Relaxed structures from a DFT study of gaseous HfH(vinyl)3; name: hydridotrivinylhafnium

They can include metastable forms and fragments. An ion may have rearranged or come apart. Learned potentials proposed many of the starting structures.

The neutral form of HfH(vinyl)3 (6 C, 10 H and 1 Hf atoms, singlet), relaxed in ωB97X-D3(BJ):
17
pbc="F F F"
Hf 0.013 0.01 0.007
H -1.459 -1.104 -0.405
C -1.232 0.255 2.291
C -0.069 0.861 2.009
H -1.738 -0.403 1.541
H -1.802 0.319 3.229
H 0.418 1.501 2.75
C -0.865 1.371 -2.044
C 0.212 1.72 -1.324
H -1.456 0.455 -1.793
H -1.281 1.9 -2.913
H 0.783 2.618 -1.579
C 1.372 -2.174 -0.455
C 1.933 -1.01 -0.094
H 1.889 -3.121 -0.663
H 0.264 -2.268 -0.577
H 3.018 -0.929 0.022

The cation of HfH(vinyl)3 (6 C, 10 H and 1 Hf atoms, charge +1, doublet), relaxed in ωB97X-D3(BJ):
17
pbc="F F F"
Hf 0.295 0.284 0.233
H -2.049 0.262 -1.492
C -1.396 -0.142 1.948
C -0.631 0.956 2.042
H -1.382 -0.82 1.035
H -2.128 -0.545 2.658
H -0.686 1.6 2.924
C -0.297 1.545 -1.644
C -0.988 0.324 -1.764
H -0.812 2.44 -1.267
H 0.631 1.716 -2.206
H -0.61 -0.46 -2.432
C 1.693 -1.7 -0.071
C 2.28 -0.512 0.138
H 2.143 -2.699 -0.133
H 0.575 -1.807 -0.243
H 3.362 -0.441 0.276

The anion of HfH(vinyl)3 (6 C, 10 H and 1 Hf atoms, charge -1, doublet), relaxed in ωB97X-D3(BJ):
17
pbc="F F F"
Hf -0.591 -0.06 -0.443
H -2.478 -0.469 -0.567
C 0.028 0.541 2.69
C -0.245 1.038 1.454
H 0.17 -0.537 2.861
H 0.112 1.167 3.594
H -0.364 2.14 1.432
C -1.067 1.526 -2.459
C 0.186 1.19 -2.048
H -1.972 1.148 -1.924
H -1.335 2.153 -3.322
H 1.043 1.601 -2.599
C 1.578 -2.148 0.582
C 0.514 -2.007 -0.245
H 2.218 -3.047 0.608
H 1.871 -1.353 1.285
H 0.331 -2.883 -0.898

The neutral form of Hf(vinyl)3 (6 C, 9 H and 1 Hf atoms, doublet), relaxed in ωB97X-D3(BJ):
16
pbc="F F F"
Hf 0.076 -0.011 -0.035
C -1.205 1.361 1.746
C -0.254 0.462 2.068
H -1.884 1.879 2.437
H -1.375 1.678 0.69
H -0.113 0.193 3.12
C 1.421 1.12 -1.853
C 0.248 1.643 -1.451
H 1.755 0.101 -1.529
H 2.165 1.573 -2.523
H -0.037 2.64 -1.804
C -0.503 -2.487 0.079
C 0.593 -2.062 -0.578
H -0.928 -3.5 0.088
H -1.105 -1.808 0.734
H 1.145 -2.783 -1.19

The cation of Hf(vinyl)3 (6 C, 9 H and 1 Hf atoms, charge +1, singlet), relaxed in ωB97X-D3(BJ):
16
pbc="F F F"
Hf -0.299 -0.134 0.047
C 0.862 -1.544 1.71
C 1.245 -0.276 1.517
H 1.224 -2.282 2.435
H 0.059 -2.041 1.077
H 2.029 0.178 2.127
C -0.918 2.174 0.396
C -1.867 1.23 0.494
H 0.164 1.94 0.156
H -1.011 3.259 0.52
H -2.901 1.497 0.728
C 0.089 -1.165 -2.165
C 0.563 0.058 -1.899
H 0.12 -1.74 -3.098
H -0.431 -1.8 -1.38
H 1.073 0.647 -2.665

The anion of Hf(vinyl)3 (6 C, 9 H and 1 Hf atoms, charge -1, singlet), relaxed in ωB97X-D3(BJ):
16
pbc="F F F"
Hf -0.134 0.016 -0.025
C -0.035 1.12 2.339
C -0.915 0.141 2.018
H 0.641 1.575 1.579
H 0.114 1.578 3.33
H -1.531 -0.283 2.822
C 0.811 1.377 -2.038
C -0.116 1.874 -1.183
H 1.156 0.32 -1.981
H 1.31 1.915 -2.86
H -0.387 2.933 -1.274
C -0.003 -2.588 -0.157
C -0.56 -1.827 -1.13
H 0.157 -3.678 -0.179
H 0.348 -2.15 0.804
H -0.858 -2.32 -2.064

The neutral form of HfH(vinyl)2 (4 C, 7 H and 1 Hf atoms, doublet), relaxed in ωB97X-D3(BJ):
12
pbc="F F F"
Hf -0.165 -0.146 -0.049
H -1.536 -1.372 -0.464
C -0.419 -0.526 2.416
C -0.115 0.692 1.952
H -0.465 -0.852 3.453
H -0.712 -1.365 1.743
H 0.143 1.477 2.655
C 0.249 0.377 -2.467
C 1.271 0.338 -1.604
H -0.778 0.041 -2.191
H 0.271 0.68 -3.511
H 2.254 0.657 -1.932

The cation of HfH(vinyl)2 (4 C, 7 H and 1 Hf atoms, charge +1, singlet), relaxed in ωB97X-D3(BJ):
12
pbc="F F F"
Hf 0.172 -0.785 -0.087
H -1.296 -1.627 -0.762
C -0.408 -0.476 2.298
C -0.466 0.538 1.43
H -0.515 -0.444 3.379
H -0.265 -1.541 1.977
H -0.648 1.554 1.758
C 0.275 0.648 -2
C 1.399 0.064 -1.576
H -0.734 0.465 -1.535
H 0.136 1.339 -2.827
H 2.35 0.264 -2.055

The anion of HfH(vinyl)2 (4 C, 7 H and 1 Hf atoms, charge -1, singlet), relaxed in ωB97X-D3(BJ):
12
pbc="F F F"
Hf 0.413 -0.178 0.425
H 0.665 -1.507 1.871
C -1.85 -1.768 -0.503
C -1.305 -0.653 -1.015
H -2.724 -2.289 -0.906
H -1.439 -2.239 0.402
H -1.787 -0.259 -1.913
C 1.911 1.291 -0.01
C 0.66 1.706 0.892
H 1.993 1.841 -0.96
H 2.888 1.313 0.5
H 0.573 2.741 1.216
